Relaxed structures: P63/mmc Mg(10-10) on Pm-3m LuMg(100)

5 cells of Mg(10-10) on 6 of LuMg(100), with [0001] along [011]; the film is strained by +0.2% and +0.2% in the plane and +0.0% along its normal. The learned potential PET-MAD placed the film on the substrate, for up to three pairs of terminations. DFT then relaxed up to 6 Å on each side of the interface, with the rest of the substrate held and the rest of the film rigid, and the same atoms of each slab alone.

The interface (Lu24Mg74), relaxed in r2SCAN+rVV10:
98
Lattice="3.7097 3.7097 0 -11.129 11.129 0 0 0 40.32" pbc="T T F"
Mg -1.854 5.561 6.656
Mg 1.855 5.561 6.656
Mg -5.564 9.27 6.656
Mg -1.854 9.27 6.656
Mg -9.274 12.98 6.656
Mg -5.564 12.98 6.656
Lu -3.708 3.709 8.556
Lu 0.001 3.709 8.556
Lu -7.418 7.418 8.556
Lu -3.708 7.418 8.556
Lu -11.128 11.128 8.556
Lu -7.418 11.128 8.556
Mg -1.853 1.853 10.405
Mg -5.563 5.562 10.405
Mg -1.853 5.562 10.405
Mg -9.272 9.272 10.405
Mg -5.563 9.272 10.405
Mg -9.272 12.982 10.405
Lu 0 0 12.22
Lu -3.71 3.71 12.22
Lu 0 3.71 12.22
Lu -7.419 7.419 12.22
Lu -3.71 7.419 12.22
Lu -7.419 11.129 12.22
Mg -1.855 1.855 14.075
Mg 1.855 1.855 14.075
Mg -5.564 5.564 14.075
Mg -1.855 5.564 14.075
Mg -9.274 9.274 14.075
Mg -5.564 9.274 14.075
Lu -0.014 3.721 15.899
Lu 3.679 3.736 15.912
Lu -3.7 7.406 15.898
Lu -7.419 11.13 15.862
Lu -3.684 11.1 15.912
Lu -0.002 7.417 15.981
Mg -9.273 9.279 17.618
Mg -5.595 9.297 17.64
Mg -9.255 12.956 17.643
Mg -1.863 5.561 17.808
Mg 1.845 5.57 17.756
Mg -1.851 9.266 17.754
Lu 0.083 3.621 19.4
Lu -3.805 7.509 19.399
Lu -7.415 11.133 19.434
Lu -3.803 11.21 19.536
Lu -7.34 14.747 19.539
Lu -0.01 7.411 19.863
Mg 1.614 2.062 21.685
Mg 2.103 5.297 21.744
Mg -5.364 9.041 21.684
Mg -2.126 9.526 21.745
Mg -0.86 4.553 22.117
Mg -2.861 6.554 22.104
Mg -7.453 11.105 22.46
Mg -4.412 11.772 22.77
Mg -6.788 14.147 22.777
Mg -0.021 7.402 23.044
Mg 0.292 3.215 24.591
Mg -4.206 7.715 24.581
Mg -1.923 5.501 24.83
Mg -6.326 9.875 24.808
Mg -8.678 12.226 24.812
Mg -5.651 12.902 25.492
Mg 3.221 4.016 25.586
Mg 1.059 6.185 25.593
Mg -1.239 8.483 25.594
Mg -3.407 10.645 25.58
Mg 1.396 2.142 27.451
Mg -0.83 4.368 27.451
Mg -3.056 6.594 27.451
Mg -5.282 8.82 27.451
Mg -7.507 11.045 27.451
Mg 2.138 5.11 28.358
Mg -0.088 7.336 28.358
Mg -2.314 9.562 28.358
Mg -4.54 11.787 28.358
Mg -6.765 14.013 28.358
Mg 0.283 3.257 30.212
Mg -1.943 5.483 30.212
Mg -4.168 7.709 30.212
Mg -6.394 9.935 30.212
Mg -8.62 12.16 30.212
Mg 3.25 3.997 31.059
Mg 1.024 6.222 31.059
Mg -1.202 8.448 31.059
Mg -3.428 10.674 31.059
Mg -5.653 12.9 31.059
Mg 1.394 2.143 32.99
Mg -0.832 4.369 32.99
Mg -3.058 6.595 32.99
Mg -5.283 8.821 32.99
Mg -7.509 11.046 32.99
Mg 2.136 5.111 33.746
Mg -0.089 7.336 33.746
Mg -2.315 9.562 33.746
Mg -4.541 11.788 33.746
Mg -6.767 14.014 33.746

The strained slab of P63/mmc Mg(10-10) alone (Mg50), relaxed in r2SCAN+rVV10:
50
Lattice="3.7097 3.7097 0 -11.129 11.129 0 0 0 25.6" pbc="T T F"
Mg 1.388 2.138 6.963
Mg -0.837 4.363 6.963
Mg -3.061 6.588 6.964
Mg -5.286 8.812 6.964
Mg -7.514 11.039 6.966
Mg 2.129 5.105 7.712
Mg -0.096 7.33 7.711
Mg -2.32 9.554 7.71
Mg -4.547 11.78 7.708
Mg -6.773 14.007 7.708
Mg 0.273 3.244 9.647
Mg -1.953 5.469 9.648
Mg -4.179 7.695 9.647
Mg -6.405 9.921 9.646
Mg -8.63 12.147 9.646
Mg 3.24 3.986 10.486
Mg 1.014 6.212 10.486
Mg -1.213 8.438 10.486
Mg -3.438 10.664 10.486
Mg -5.664 12.89 10.486
Mg 1.385 2.13 12.342
Mg -0.841 4.356 12.342
Mg -3.067 6.582 12.342
Mg -5.293 8.807 12.342
Mg -7.518 11.033 12.342
Mg 2.127 5.098 13.249
Mg -0.099 7.324 13.249
Mg -2.325 9.549 13.249
Mg -4.551 11.775 13.249
Mg -6.776 14.001 13.249
Mg 0.272 3.245 15.103
Mg -1.954 5.471 15.103
Mg -4.179 7.697 15.103
Mg -6.405 9.922 15.103
Mg -8.631 12.148 15.103
Mg 3.239 3.984 15.95
Mg 1.013 6.21 15.95
Mg -1.213 8.436 15.95
Mg -3.439 10.662 15.95
Mg -5.664 12.887 15.95
Mg 1.383 2.131 17.881
Mg -0.843 4.357 17.881
Mg -3.069 6.583 17.881
Mg -5.295 8.809 17.881
Mg -7.52 11.034 17.881
Mg 2.125 5.098 18.637
Mg -0.1 7.324 18.637
Mg -2.326 9.55 18.637
Mg -4.552 11.776 18.637
Mg -6.778 14.002 18.637

The interface (Lu24Mg74), relaxed in r2SCAN+rVV10:
98
Lattice="3.7097 3.7097 0 -11.129 11.129 0 0 0 40.32" pbc="T T F"
Lu 0.003 0.003 6.974
Lu -3.706 3.712 6.974
Lu 0.003 3.712 6.974
Lu -7.416 7.422 6.974
Lu -3.706 7.422 6.974
Lu -7.416 11.132 6.974
Mg -1.853 1.858 8.797
Mg 1.857 1.858 8.797
Mg -5.562 5.568 8.797
Mg -1.852 5.568 8.797
Mg -9.272 9.277 8.797
Mg -5.562 9.277 8.797
Lu -0.003 0.002 10.624
Lu -3.712 3.712 10.624
Lu -0.003 3.712 10.624
Lu -7.422 7.421 10.624
Lu -3.712 7.421 10.624
Lu -7.422 11.131 10.624
Mg -1.855 1.855 12.45
Mg 1.855 1.855 12.45
Mg -5.564 5.564 12.45
Mg -1.855 5.564 12.45
Mg -9.274 9.274 12.45
Mg -5.564 9.274 12.45
Lu 0 0 14.304
Lu -3.71 3.71 14.304
Lu 0 3.71 14.304
Lu -7.419 7.419 14.304
Lu -3.71 7.419 14.304
Lu -7.419 11.129 14.304
Mg -1.81 1.925 16.134
Mg -1.941 5.501 16.118
Mg -5.524 5.603 16.104
Mg -5.623 9.202 16.102
Mg -9.199 9.324 16.122
Mg -9.312 12.942 16.142
Lu 0.068 3.85 17.941
Lu -3.65 7.5 17.942
Lu -3.81 10.987 17.931
Lu -7.26 11.201 17.94
Lu -7.479 14.762 17.89
Lu -0.17 7.306 17.953
Mg 1.728 1.729 19.604
Mg -1.582 2.017 19.75
Mg -9.064 9.574 19.783
Mg -2.22 5.209 19.865
Mg -5.276 5.873 19.911
Mg -5.931 8.903 19.897
Mg -0.29 6.308 21.543
Mg -3.125 7.884 21.463
Mg -4.629 10.769 21.479
Mg 1.537 3.714 21.744
Mg -7.342 12.486 21.685
Mg -10.316 11.807 22.398
Mg -1.289 3.2 22.602
Mg -7.842 9.719 22.64
Mg -3.622 5.27 22.693
Mg -5.73 7.465 22.719
Mg 0.563 4.938 24.415
Mg -1.704 7.094 24.368
Mg -3.89 9.332 24.363
Mg -6.068 11.57 24.396
Mg -8.363 13.759 24.392
Mg -0.182 1.921 25.283
Mg -9.087 10.827 25.301
Mg -2.429 4.152 25.363
Mg -4.647 6.368 25.394
Mg -6.854 8.594 25.378
Mg 1.667 3.773 27.178
Mg -0.559 5.999 27.178
Mg -2.784 8.224 27.178
Mg -5.01 10.45 27.178
Mg -7.236 12.676 27.178
Mg -1.3 3.031 28.085
Mg -3.526 5.257 28.085
Mg -5.752 7.482 28.085
Mg -7.978 9.708 28.085
Mg -10.204 11.934 28.085
Mg 0.555 4.888 29.939
Mg -1.671 7.114 29.939
Mg -3.897 9.339 29.939
Mg -6.123 11.565 29.939
Mg -8.348 13.791 29.939
Mg -0.188 1.917 30.786
Mg -2.414 4.143 30.786
Mg -4.64 6.369 30.786
Mg -6.866 8.595 30.786
Mg -9.092 10.821 30.786
Mg 1.665 3.774 32.717
Mg -0.56 6 32.717
Mg -2.786 8.226 32.717
Mg -5.012 10.451 32.717
Mg -7.238 12.677 32.717
Mg -1.302 3.032 33.473
Mg -3.528 5.257 33.473
Mg -5.753 7.483 33.473
Mg -7.979 9.709 33.473
Mg -10.205 11.935 33.473
